Relaxed point defects in Ca4CN4 (Pnma)

Each is one defect in a periodic cell, named by the atoms that it adds and removes. Nearby atoms may have rearranged, and its site needn't be the most stable one. Unless it was free, the lattice is the bulk crystal's, which may come from another functional.

Ca in place of one N atom (C12Ca49N47, charge +3), relaxed in r2SCAN:
108
Lattice="0 -10.6664 0 -11.4138 0 0 0 0 -13.8412" pbc="T T T"
Ca -1.326 -9.779 -13.444
Ca -1.373 -6.19 -13.373
Ca -1.371 -2.698 -13.373
N -8.312 -9.779 -13.21
N -8.41 -6.248 -13.206
N -8.411 -2.641 -13.206
C -7.333 -6.25 -12.611
C -7.334 -2.64 -12.612
C -7.421 -9.778 -12.428
Ca -4.264 -7.821 -12.352
Ca -4.261 -1.067 -12.351
N -0.067 -8.013 -12.264
Ca -4.327 -4.446 -12.301
N -0.066 -0.876 -12.263
N -0.048 -4.445 -12.244
N -6.25 -6.271 -11.997
N -6.251 -2.62 -11.998
Ca -10.231 -2.683 -11.452
Ca -10.256 -9.776 -11.354
Ca -10.23 -6.208 -11.45
N -3.057 -6.198 -11.348
N -3.059 -2.692 -11.349
N -3.497 -9.776 -11.142
Ca -1.655 -7.971 -10.59
Ca -1.659 -0.918 -10.593
Ca -1.642 -4.445 -10.545
Ca -5.822 -9.776 -10.401
Ca -7.533 -7.737 -10.244
Ca -7.397 -4.444 -10.216
Ca -7.535 -1.154 -10.244
N -8.613 -9.778 -9.549
N -8.862 -6.174 -9.416
Ca -4.468 -6.233 -9.37
N -8.863 -2.714 -9.415
Ca -4.466 -2.658 -9.371
N -0.33 -9.779 -9.166
Ca -3.935 -9.778 -8.782
N -0.578 -6.285 -8.782
N -0.578 -2.603 -8.783
N -5.676 -8.129 -8.739
N -5.679 -0.761 -8.738
N -5.772 -4.444 -8.555
Ca -10.046 -7.966 -8.469
Ca -10.045 -0.922 -8.467
Ca -10.118 -4.445 -8.428
C -1.19 -9.777 -8.272
C -1.66 -6.278 -8.173
C -1.66 -2.61 -8.174
N -2.73 -6.269 -7.558
N -2.729 -2.619 -7.557
Ca -7.063 -9.776 -7.484
N -2.072 -9.775 -7.417
Ca -7.098 -6.195 -7.406
Ca -7.099 -2.694 -7.406
N -8.719 -8.011 -6.356
Ca -4.316 -4.447 -6.382
N -8.719 -0.877 -6.357
N -8.707 -4.444 -6.301
Ca -4.299 -7.915 -6.244
Ca -4.3 -0.973 -6.242
C -9.781 -8.003 -5.719
C -9.788 -4.444 -5.701
C -9.781 -0.886 -5.72
N -5.648 -9.777 -5.376
Ca -1.396 -6.223 -5.368
Ca -1.394 -2.666 -5.367
N -5.705 -6.231 -5.327
N -5.704 -2.659 -5.328
Ca -1.322 -9.778 -5.194
N -10.855 -7.994 -5.103
N -10.887 -4.445 -5.127
N -10.855 -0.896 -5.103
Ca -6.986 -8.012 -4.531
Ca -6.96 -4.444 -4.482
Ca -6.985 -0.877 -4.531
N -2.666 -7.982 -4.37
N -2.661 -4.444 -4.419
N -2.666 -0.909 -4.37
Ca -4.083 -9.779 -3.596
Ca -4.087 -6.197 -3.583
Ca -4.089 -2.691 -3.583
Ca -9.775 -9.779 -3.313
Ca -9.783 -6.218 -3.335
Ca -9.786 -2.671 -3.335
N -8.347 -8.008 -2.531
N -8.361 -4.444 -2.527
N -8.347 -0.882 -2.531
Ca -1.272 -7.969 -2.415
Ca -1.258 -4.444 -2.445
Ca -1.272 -0.919 -2.416
N -5.197 -4.445 -1.854
N -5.176 -8.011 -1.8
N -5.176 -0.878 -1.8
N -0.003 -9.778 -1.651
Ca -7.071 -9.777 -1.612
N -11.39 -6.215 -1.635
Ca -7.11 -6.225 -1.576
N -11.392 -2.673 -1.636
Ca -7.11 -2.664 -1.575
C -4.08 -8.011 -1.223
C -4.114 -4.444 -1.247
C -4.081 -0.878 -1.222
Ca -10.064 -7.972 -0.583
N -3.001 -8.002 -0.618
Ca -10.034 -4.443 -0.572
N -3.041 -4.444 -0.635
Ca -10.065 -0.918 -0.583
N -3.001 -0.887 -0.618

Ca in place of one N atom (C12Ca49N47, charge +5), loosely relaxed in r2SCAN:
108
Lattice="0 -10.6664 0 -11.4138 0 0 0 0 -13.8412" pbc="T T T"
Ca -1.371 -9.783 -13.359
Ca -1.364 -6.221 -13.323
Ca -1.369 -2.666 -13.319
N -8.265 -9.777 -13.154
N -8.374 -6.219 -13.175
N -8.378 -2.668 -13.172
C -7.238 -9.777 -12.472
C -7.317 -6.229 -12.537
C -7.32 -2.661 -12.538
Ca -4.301 -7.944 -12.405
Ca -4.297 -0.946 -12.401
Ca -4.346 -4.448 -12.26
N -0.005 -7.989 -12.228
N -0.028 -4.444 -12.245
N -0.001 -0.902 -12.226
N -6.251 -6.244 -11.899
N -6.25 -2.649 -11.904
N -6.208 -9.778 -11.773
Ca -10.155 -9.773 -11.496
N -3.073 -9.775 -11.457
Ca -10.184 -6.196 -11.408
Ca -10.186 -2.693 -11.403
N -3.106 -6.245 -11.307
N -3.109 -2.649 -11.309
Ca -1.664 -8.013 -10.585
Ca -1.655 -4.445 -10.57
Ca -1.668 -0.877 -10.587
Ca -7.404 -7.948 -10.22
Ca -7.338 -4.446 -10.181
Ca -7.406 -0.938 -10.219
Ca -4.638 -9.779 -9.784
N -8.924 -9.777 -9.454
N -8.776 -6.238 -9.389
Ca -4.479 -6.243 -9.362
N -8.773 -2.652 -9.391
Ca -4.471 -2.652 -9.359
N -0.514 -6.183 -8.86
N -0.51 -2.703 -8.867
N -0.677 -9.775 -8.662
Ca -10.189 -7.918 -8.523
N -5.686 -4.446 -8.468
Ca -10.183 -0.969 -8.519
N -5.763 -8.105 -8.389
Ca -10.008 -4.443 -8.443
N -5.755 -0.798 -8.405
C -1.554 -6.143 -8.196
C -1.545 -2.751 -8.198
C -1.791 -9.781 -8.133
Ca -7.752 -9.771 -7.624
N -2.889 -9.787 -7.554
N -2.593 -6.088 -7.531
N -2.582 -2.816 -7.529
Ca -7.116 -6.221 -7.416
Ca -7.115 -2.66 -7.416
Ca -5.161 -9.794 -7.1
Ca -4.325 -4.444 -6.375
N -8.82 -8.017 -6.256
Ca -3.996 -7.507 -6.314
N -8.642 -4.442 -6.253
Ca -3.976 -1.396 -6.313
N -8.805 -0.863 -6.253
C -9.733 -4.445 -5.679
C -9.887 -8.007 -5.625
C -9.876 -0.879 -5.628
Ca -1.403 -9.782 -5.422
Ca -1.289 -6.142 -5.292
Ca -1.283 -2.752 -5.287
N -5.645 -6.26 -5.233
N -5.645 -2.622 -5.234
N -10.843 -4.448 -5.124
N -10.951 -7.995 -4.996
N -10.944 -0.898 -5.005
N -2.697 -8.025 -4.429
Ca -7.062 -7.879 -4.436
Ca -6.919 -4.445 -4.43
N -2.625 -4.447 -4.356
Ca -7.055 -1.004 -4.426
N -2.691 -0.867 -4.424
Ca -4.053 -6.203 -3.477
Ca -4.05 -2.691 -3.479
Ca -9.763 -9.782 -3.288
Ca -3.826 -9.781 -3.343
Ca -9.763 -6.179 -3.274
Ca -9.767 -2.705 -3.275
N -8.324 -7.988 -2.53
Ca -1.142 -7.985 -2.462
N -8.308 -4.441 -2.512
N -8.322 -0.905 -2.525
Ca -1.141 -0.911 -2.451
Ca -1.261 -4.449 -2.322
N -5.199 -8.019 -1.818
N -5.183 -4.446 -1.821
N -5.202 -0.876 -1.823
N -11.357 -9.774 -1.606
N -11.366 -6.217 -1.61
N -11.366 -2.681 -1.606
Ca -7.1 -9.777 -1.498
Ca -7.09 -6.201 -1.49
Ca -7.088 -2.688 -1.484
C -4.085 -7.994 -1.269
C -4.09 -0.898 -1.27
C -4.107 -4.445 -1.198
N -2.974 -7.986 -0.734
N -2.98 -0.902 -0.733
N -3.041 -4.444 -0.579
Ca -10.018 -7.971 -0.487
Ca -10.016 -4.449 -0.478
Ca -10.02 -0.914 -0.492

Ca in place of one N atom (C12Ca49N47, charge -1, atomic moments summing to 0.8 μB), loosely relaxed in r2SCAN:
108
Lattice="0 -10.6664 0 -11.4138 0 0 0 0 -13.8412" pbc="T T T"
Ca -7.991 -0.762 -13.569
Ca -1.488 -9.737 -13.291
N -8.413 -6.336 -13.278
Ca -1.39 -6.208 -13.288
Ca -1.418 -2.738 -13.275
N -8.022 -2.996 -12.841
C -7.343 -6.291 -12.657
C -6.761 -2.566 -12.571
C -6.573 -9.966 -12.444
Ca -4.324 -8.013 -12.284
Ca -4.331 -4.438 -12.251
Ca -4.391 -1.018 -12.319
N -11.352 -0.908 -12.291
N -0.045 -7.999 -12.243
N 0 -4.46 -12.238
N -6.26 -6.247 -12.064
Ca -10.123 -6.234 -11.454
N -5.999 -2.739 -11.496
N -2.973 -9.801 -11.364
N -5.96 -9.631 -11.41
Ca -10.055 -2.71 -11.437
N -2.925 -2.706 -11.361
Ca -10.225 -9.763 -11.332
N -3.068 -6.233 -11.285
Ca -1.626 -0.921 -10.56
Ca -1.651 -8.005 -10.514
Ca -1.614 -4.453 -10.504
Ca -7.387 -4.365 -10.299
Ca -7.363 -8.015 -10.205
Ca -7.326 -0.879 -10.204
N -8.821 -6.216 -9.452
Ca -4.594 -2.66 -9.485
N -8.818 -9.769 -9.37
Ca -4.534 -9.766 -9.417
Ca -4.508 -6.211 -9.334
N -8.83 -2.641 -9.349
N -0.551 -9.79 -8.792
N -0.565 -6.236 -8.684
N -0.572 -2.671 -8.672
Ca -10.051 -7.979 -8.463
N -5.758 -7.979 -8.471
Ca -10.05 -4.433 -8.47
N -5.769 -4.447 -8.498
N -5.747 -0.875 -8.454
Ca -10.042 -0.891 -8.418
C -1.636 -9.77 -8.186
C -1.671 -6.22 -8.124
C -1.689 -2.668 -8.13
N -2.704 -9.743 -7.57
N -2.783 -2.666 -7.563
Ca -7.123 -6.187 -7.488
N -2.755 -6.2 -7.535
Ca -7.108 -9.783 -7.425
Ca -7.116 -2.647 -7.432
Ca -4.388 -4.414 -6.454
Ca -4.376 -7.984 -6.437
Ca -4.37 -0.886 -6.449
N -8.798 -7.976 -6.295
N -8.783 -4.449 -6.282
N -8.715 -0.883 -6.18
C -9.85 -7.982 -5.651
C -9.838 -4.432 -5.643
C -9.793 -0.876 -5.582
Ca -1.396 -9.749 -5.388
Ca -1.417 -6.197 -5.394
Ca -1.4 -2.662 -5.401
N -5.756 -9.762 -5.273
N -5.725 -6.192 -5.319
N -5.747 -2.647 -5.279
N -10.916 -7.985 -5.015
N -10.904 -4.42 -5.007
N -10.876 -0.869 -4.972
Ca -7.013 -7.952 -4.574
Ca -7.001 -4.434 -4.529
N -2.66 -0.873 -4.498
N -2.654 -7.971 -4.442
N -2.641 -4.427 -4.416
Ca -6.898 -0.88 -4.35
Ca -4.081 -9.744 -3.693
Ca -4.107 -6.195 -3.677
Ca -4.091 -2.663 -3.676
Ca -9.8 -6.19 -3.295
Ca -9.789 -9.758 -3.241
Ca -9.769 -2.642 -3.224
N -8.339 -7.97 -2.565
Ca -1.303 -7.942 -2.457
N -8.347 -4.43 -2.508
Ca -1.418 -0.894 -2.512
Ca -1.266 -4.462 -2.434
N -8.374 -0.842 -2.139
N -5.198 -0.838 -2.145
N -5.124 -7.892 -1.927
N -5.136 -4.461 -1.887
N -0.138 -9.762 -1.713
N -0.083 -2.658 -1.676
Ca -6.916 -9.549 -1.632
N -11.386 -6.213 -1.598
Ca -7.094 -6.207 -1.571
Ca -6.971 -2.824 -1.456
C -4.199 -0.879 -1.407
C -4.074 -7.937 -1.269
C -4.072 -4.469 -1.25
Ca -10.51 -0.852 -0.67
N -3.181 -0.924 -0.707
N -3.029 -7.98 -0.618
N -3.019 -4.483 -0.61
Ca -10.106 -7.965 -0.525
Ca -9.976 -4.424 -0.48

Ca in place of one N atom (C12Ca49N47, charge +2, atomic moments summing to 0.4 μB), relaxed in r2SCAN:
108
Lattice="0 -10.6664 0 -11.4138 0 0 0 0 -13.8412" pbc="T T T"
Ca -1.328 -9.777 -13.436
Ca -1.37 -6.198 -13.368
Ca -1.37 -2.692 -13.367
N -8.416 -9.778 -13.214
N -8.412 -6.234 -13.181
N -8.412 -2.655 -13.181
C -7.332 -6.238 -12.59
C -7.332 -2.652 -12.591
C -7.458 -9.777 -12.453
Ca -4.268 -7.849 -12.401
Ca -4.269 -1.04 -12.399
Ca -4.323 -4.445 -12.324
N -0.079 -8.013 -12.247
N -0.047 -4.446 -12.244
N -0.079 -0.875 -12.248
N -6.246 -6.257 -11.983
N -6.247 -2.633 -11.983
Ca -10.218 -9.778 -11.376
Ca -10.246 -6.209 -11.427
N -3.069 -6.198 -11.371
Ca -10.247 -2.68 -11.428
N -3.07 -2.691 -11.371
N -3.453 -9.777 -11.15
Ca -5.821 -9.777 -10.574
Ca -1.683 -7.985 -10.589
Ca -1.657 -4.444 -10.558
Ca -1.683 -0.904 -10.59
Ca -7.61 -7.804 -10.256
Ca -7.609 -1.085 -10.257
Ca -7.415 -4.444 -10.209
N -8.748 -9.778 -9.409
N -8.875 -6.185 -9.394
Ca -4.509 -6.244 -9.42
N -8.875 -2.703 -9.395
Ca -4.509 -2.644 -9.421
N -0.452 -9.778 -9.042
Ca -4.022 -9.779 -8.833
N -5.726 -8.132 -8.818
N -0.593 -6.259 -8.782
N -0.593 -2.63 -8.782
N -5.727 -0.757 -8.818
N -5.78 -4.445 -8.565
Ca -10.081 -7.997 -8.417
Ca -10.117 -4.444 -8.418
Ca -10.081 -0.892 -8.417
C -1.338 -9.777 -8.176
C -1.681 -6.264 -8.185
C -1.681 -2.624 -8.185
N -2.756 -6.271 -7.578
N -2.756 -2.617 -7.578
Ca -7.077 -9.778 -7.512
Ca -7.094 -6.208 -7.414
Ca -7.094 -2.68 -7.414
N -2.246 -9.775 -7.34
Ca -4.315 -4.444 -6.424
N -8.678 -7.996 -6.308
Ca -4.258 -7.938 -6.257
N -8.692 -4.444 -6.298
Ca -4.258 -0.952 -6.258
N -8.678 -0.893 -6.308
C -9.749 -7.994 -5.69
C -9.771 -4.444 -5.695
C -9.749 -0.895 -5.69
N -5.611 -9.778 -5.391
Ca -1.381 -6.222 -5.38
Ca -1.381 -2.667 -5.38
N -5.679 -6.231 -5.339
N -5.678 -2.657 -5.339
Ca -1.297 -9.777 -5.189
N -10.838 -7.991 -5.097
N -10.87 -4.444 -5.121
N -10.838 -0.898 -5.098
Ca -6.927 -8.022 -4.491
Ca -6.943 -4.444 -4.49
Ca -6.928 -0.867 -4.491
N -2.64 -7.972 -4.374
N -2.631 -4.445 -4.432
N -2.64 -0.916 -4.373
Ca -4.058 -9.777 -3.603
Ca -4.066 -6.191 -3.608
Ca -4.065 -2.699 -3.608
Ca -9.728 -9.778 -3.284
Ca -9.756 -6.226 -3.311
Ca -9.754 -2.664 -3.31
N -8.316 -8.003 -2.503
N -8.328 -4.446 -2.52
Ca -1.224 -4.445 -2.452
N -8.316 -0.886 -2.503
Ca -1.235 -7.97 -2.424
Ca -1.235 -0.918 -2.424
N -5.14 -7.98 -1.893
N -5.174 -4.444 -1.86
N -5.14 -0.909 -1.893
N -11.399 -9.778 -1.644
N -11.372 -6.211 -1.621
Ca -7.089 -6.227 -1.557
N -11.374 -2.678 -1.622
Ca -7.091 -2.662 -1.558
Ca -7.043 -9.777 -1.452
C -4.062 -7.994 -1.285
C -4.088 -4.444 -1.259
C -4.062 -0.895 -1.285
N -2.995 -7.999 -0.658
N -3.014 -4.444 -0.65
N -2.996 -0.891 -0.658
Ca -10.027 -7.995 -0.556
Ca -10.019 -4.444 -0.555
Ca -10.027 -0.895 -0.556

Ca in place of one N atom (C12Ca49N47, charge +4, atomic moments summing to 0.3 μB), relaxed in r2SCAN:
108
Lattice="0 -10.6664 0 -11.4138 0 0 0 0 -13.8412" pbc="T T T"
Ca -1.357 -9.779 -13.349
Ca -1.356 -6.227 -13.316
Ca -1.357 -2.663 -13.317
N -8.252 -9.778 -13.168
N -8.376 -6.22 -13.188
N -8.377 -2.669 -13.188
C -7.32 -6.229 -12.552
C -7.32 -2.661 -12.552
C -7.229 -9.778 -12.481
Ca -4.299 -7.94 -12.398
Ca -4.299 -0.95 -12.398
N -0.004 -7.992 -12.228
Ca -4.344 -4.445 -12.245
N -0.033 -4.444 -12.245
N -0.004 -0.899 -12.228
N -6.252 -6.242 -11.915
N -6.252 -2.649 -11.916
N -6.203 -9.778 -11.776
Ca -10.147 -9.779 -11.503
N -3.067 -9.778 -11.453
Ca -10.173 -6.201 -11.416
Ca -10.173 -2.69 -11.416
N -3.101 -6.244 -11.297
N -3.101 -2.646 -11.296
Ca -1.653 -8.018 -10.579
Ca -1.647 -4.445 -10.56
Ca -1.653 -0.872 -10.579
Ca -7.406 -7.954 -10.22
Ca -7.343 -4.445 -10.192
Ca -7.405 -0.936 -10.221
Ca -4.636 -9.779 -9.791
N -8.913 -9.778 -9.452
N -8.766 -6.232 -9.389
N -8.766 -2.658 -9.389
Ca -4.463 -6.246 -9.339
Ca -4.463 -2.645 -9.339
N -0.516 -6.186 -8.838
N -0.516 -2.703 -8.838
N -0.668 -9.778 -8.657
Ca -10.18 -7.923 -8.535
Ca -10.015 -4.445 -8.453
N -5.696 -4.446 -8.468
Ca -10.18 -0.967 -8.535
N -5.767 -8.092 -8.402
N -5.766 -0.8 -8.403
C -1.556 -6.147 -8.175
C -1.556 -2.744 -8.175
C -1.778 -9.779 -8.122
Ca -7.749 -9.778 -7.61
N -2.874 -9.781 -7.541
N -2.595 -6.094 -7.51
N -2.595 -2.799 -7.51
Ca -7.113 -6.222 -7.413
Ca -7.112 -2.668 -7.413
Ca -5.148 -9.779 -7.12
Ca -4.334 -4.446 -6.356
N -8.81 -8.008 -6.271
Ca -3.999 -7.515 -6.288
N -8.648 -4.445 -6.263
Ca -3.997 -1.377 -6.288
N -8.809 -0.882 -6.271
C -9.737 -4.445 -5.685
C -9.877 -8.003 -5.64
C -9.876 -0.888 -5.64
Ca -1.402 -9.779 -5.404
Ca -1.292 -6.15 -5.278
Ca -1.291 -2.742 -5.278
N -5.644 -6.256 -5.228
N -5.644 -2.635 -5.229
N -10.844 -4.445 -5.126
N -10.942 -7.995 -5.013
N -10.941 -0.896 -5.014
N -2.688 -8.023 -4.417
Ca -7.035 -7.903 -4.44
Ca -6.929 -4.445 -4.435
Ca -7.034 -0.989 -4.439
N -2.687 -0.869 -4.416
N -2.627 -4.446 -4.343
Ca -4.053 -6.2 -3.471
Ca -4.053 -2.692 -3.471
Ca -3.894 -9.779 -3.412
Ca -9.765 -9.779 -3.287
Ca -9.766 -6.195 -3.274
Ca -9.766 -2.696 -3.274
N -8.321 -7.993 -2.537
N -8.321 -4.445 -2.51
N -8.321 -0.898 -2.537
Ca -1.166 -7.99 -2.442
Ca -1.166 -0.9 -2.441
Ca -1.268 -4.445 -2.317
N -5.194 -8.023 -1.835
N -5.184 -4.446 -1.815
N -5.194 -0.87 -1.835
N -11.361 -9.778 -1.608
N -11.375 -6.219 -1.612
N -11.375 -2.672 -1.612
Ca -7.105 -9.779 -1.524
Ca -7.1 -6.209 -1.507
Ca -7.1 -2.681 -1.507
C -4.087 -7.999 -1.271
C -4.087 -0.892 -1.271
C -4.11 -4.445 -1.188
N -2.987 -7.981 -0.714
N -2.987 -0.907 -0.714
N -3.045 -4.444 -0.568
Ca -10.023 -7.977 -0.506
Ca -10.015 -4.445 -0.488
Ca -10.023 -0.913 -0.507

Ca in place of one N atom (C12Ca49N47, charge -2, atomic moments summing to 0.5 μB), relaxed in r2SCAN:
108
Lattice="0 -10.6664 0 -11.4138 0 0 0 0 -13.8412" pbc="T T T"
Ca -7.782 -0.827 -13.689
Ca -1.481 -9.743 -13.271
N -8.411 -6.266 -13.291
Ca -1.396 -6.205 -13.279
Ca -1.417 -2.708 -13.263
N -8.017 -2.978 -12.858
C -7.349 -6.252 -12.654
C -6.693 -2.711 -12.628
C -6.471 -9.909 -12.544
Ca -4.344 -8.038 -12.279
Ca -4.349 -4.39 -12.266
Ca -4.402 -0.972 -12.3
N -11.403 -0.905 -12.271
N -0.035 -7.992 -12.242
N 0.001 -4.448 -12.229
N -6.275 -6.23 -12.043
Ca -10.12 -6.229 -11.462
N -6.044 -2.725 -11.46
Ca -10.152 -9.774 -11.426
N -5.939 -9.69 -11.4
Ca -10.054 -2.682 -11.445
N -2.94 -9.781 -11.345
N -3.071 -6.218 -11.297
N -2.934 -2.694 -11.342
Ca -1.643 -7.999 -10.515
Ca -1.624 -4.446 -10.506
Ca -1.626 -0.905 -10.538
Ca -7.362 -8.056 -10.266
Ca -7.404 -4.365 -10.294
Ca -7.334 -0.884 -10.243
N -8.833 -6.221 -9.457
Ca -4.617 -2.66 -9.483
N -8.84 -9.779 -9.39
Ca -4.562 -9.775 -9.44
Ca -4.529 -6.216 -9.359
N -8.858 -2.651 -9.343
N -0.574 -9.782 -8.694
N -0.577 -6.234 -8.669
N -0.593 -2.681 -8.64
Ca -10.055 -7.996 -8.491
N -5.775 -7.981 -8.476
N -5.782 -4.452 -8.495
Ca -10.066 -4.441 -8.475
Ca -10.052 -0.883 -8.43
N -5.771 -0.882 -8.443
C -1.679 -9.768 -8.129
C -1.688 -6.219 -8.119
C -1.715 -2.672 -8.109
N -2.762 -9.75 -7.539
Ca -7.141 -6.207 -7.511
N -2.776 -6.202 -7.538
N -2.811 -2.662 -7.545
Ca -7.125 -9.79 -7.442
Ca -7.139 -2.639 -7.439
Ca -4.401 -4.418 -6.458
Ca -4.39 -7.992 -6.449
Ca -4.389 -0.882 -6.444
N -8.804 -7.984 -6.305
N -8.796 -4.457 -6.286
N -8.724 -0.878 -6.182
C -9.853 -7.984 -5.656
C -9.848 -4.436 -5.644
C -9.799 -0.875 -5.579
Ca -1.402 -9.752 -5.38
Ca -1.422 -6.2 -5.395
Ca -1.407 -2.655 -5.399
N -5.749 -9.762 -5.277
N -5.73 -6.199 -5.328
N -5.753 -2.651 -5.267
N -10.915 -7.982 -5.015
N -10.913 -4.422 -5.006
N -10.88 -0.872 -4.965
Ca -7.012 -7.962 -4.574
Ca -7.008 -4.444 -4.544
N -2.656 -0.875 -4.471
N -2.645 -7.973 -4.434
N -2.633 -4.425 -4.418
Ca -6.895 -0.869 -4.317
Ca -4.088 -9.742 -3.683
Ca -4.105 -6.197 -3.691
Ca -4.089 -2.665 -3.672
Ca -9.803 -6.197 -3.294
Ca -9.758 -9.766 -3.216
Ca -9.749 -2.632 -3.211
N -8.333 -7.956 -2.565
N -8.345 -4.451 -2.525
Ca -1.389 -0.89 -2.486
Ca -1.295 -7.947 -2.445
Ca -1.257 -4.448 -2.43
N -8.351 -0.865 -2.197
N -5.199 -0.833 -2.107
N -5.116 -7.881 -1.948
N -5.117 -4.505 -1.933
N -0.118 -9.761 -1.706
N -0.053 -2.651 -1.656
N -11.391 -6.206 -1.605
Ca -7.094 -6.209 -1.577
Ca -6.931 -9.477 -1.507
Ca -6.945 -2.9 -1.473
C -4.188 -0.87 -1.383
C -4.074 -7.93 -1.277
C -4.067 -4.484 -1.273
N -3.161 -0.911 -0.698
N -3.032 -7.973 -0.621
N -3.022 -4.47 -0.622
Ca -10.446 -0.827 -0.615
Ca -10.092 -7.963 -0.511
Ca -9.981 -4.418 -0.473

C in place of one N atom (C13Ca48N47, charge -1), relaxed in r2SCAN:
108
Lattice="0 -10.6664 0 -11.4138 0 0 0 0 -13.8412" pbc="T T T"
N -8.487 -9.777 -13.277
Ca -1.362 -9.778 -13.28
Ca -1.364 -6.229 -13.287
Ca -1.364 -2.661 -13.287
N -8.358 -6.211 -13.243
N -8.358 -2.678 -13.243
C -7.379 -9.778 -12.643
C -7.291 -6.186 -12.618
C -7.291 -2.703 -12.618
Ca -4.311 -8.022 -12.271
Ca -4.311 -0.868 -12.271
N -0.009 -7.992 -12.21
Ca -4.291 -4.445 -12.247
N -0.001 -4.445 -12.221
N -0.009 -0.897 -12.209
C -6.235 -9.778 -12.027
N -6.217 -6.158 -12.003
N -6.217 -2.731 -12.003
Ca -10.105 -9.778 -11.461
Ca -10.118 -6.224 -11.459
Ca -10.117 -2.666 -11.458
N -2.982 -9.778 -11.306
N -3.033 -6.219 -11.283
N -3.033 -2.67 -11.284
Ca -1.609 -8.003 -10.515
Ca -1.606 -4.444 -10.52
Ca -1.609 -0.887 -10.514
Ca -7.323 -8.031 -10.275
Ca -7.324 -0.859 -10.276
Ca -7.316 -4.444 -10.237
N -8.762 -6.22 -9.472
N -8.762 -2.668 -9.472
N -8.783 -9.778 -9.422
Ca -4.495 -9.778 -9.412
Ca -4.438 -6.224 -9.327
Ca -4.438 -2.665 -9.328
N -0.54 -9.778 -8.703
N -0.528 -6.214 -8.723
N -0.528 -2.674 -8.723
Ca -10.015 -8 -8.502
N -5.724 -7.996 -8.534
Ca -10.014 -4.444 -8.516
N -5.715 -4.445 -8.53
Ca -10.015 -0.891 -8.502
N -5.724 -0.894 -8.535
C -1.638 -9.778 -8.125
C -1.613 -6.217 -8.125
C -1.613 -2.672 -8.125
Ca -7.096 -9.778 -7.477
N -2.721 -9.778 -7.532
Ca -7.091 -6.232 -7.481
N -2.686 -6.22 -7.512
Ca -7.091 -2.657 -7.481
N -2.686 -2.669 -7.512
Ca -4.342 -8.01 -6.402
Ca -4.342 -4.445 -6.38
Ca -4.342 -0.879 -6.402
N -8.743 -7.995 -6.309
N -8.753 -4.445 -6.327
N -8.743 -0.894 -6.309
C -9.811 -7.997 -5.689
C -9.818 -4.445 -5.701
C -9.811 -0.892 -5.689
N -5.693 -9.777 -5.313
Ca -1.404 -9.777 -5.344
N -5.703 -6.222 -5.304
Ca -1.401 -6.221 -5.332
N -5.703 -2.667 -5.304
Ca -1.401 -2.668 -5.332
N -10.89 -7.998 -5.078
N -10.893 -4.445 -5.083
N -10.89 -0.891 -5.078
Ca -6.974 -8.008 -4.506
Ca -6.997 -4.445 -4.531
Ca -6.975 -0.88 -4.506
N -2.65 -8.001 -4.38
N -2.654 -4.445 -4.373
N -2.65 -0.888 -4.38
Ca -4.093 -9.777 -3.615
Ca -4.092 -6.224 -3.616
Ca -4.091 -2.666 -3.616
Ca -9.772 -9.778 -3.294
Ca -9.796 -6.229 -3.304
Ca -9.796 -2.661 -3.305
N -8.357 -7.993 -2.537
N -8.364 -4.445 -2.547
N -8.357 -0.896 -2.536
Ca -1.264 -8.002 -2.396
Ca -1.28 -4.445 -2.387
Ca -1.265 -0.886 -2.395
N -5.165 -7.981 -1.873
N -5.165 -0.908 -1.873
N -5.176 -4.444 -1.837
N -11.401 -9.777 -1.626
N -11.403 -6.219 -1.615
Ca -7.1 -6.224 -1.583
N -11.403 -2.671 -1.616
Ca -7.1 -2.665 -1.583
Ca -7.098 -9.777 -1.465
C -4.095 -7.989 -1.246
C -4.1 -4.445 -1.22
C -4.095 -0.9 -1.246
N -3.033 -7.997 -0.614
N -3.035 -4.445 -0.594
N -3.034 -0.892 -0.615
Ca -10.01 -8.022 -0.521
Ca -10.036 -4.445 -0.544
Ca -10.011 -0.867 -0.52
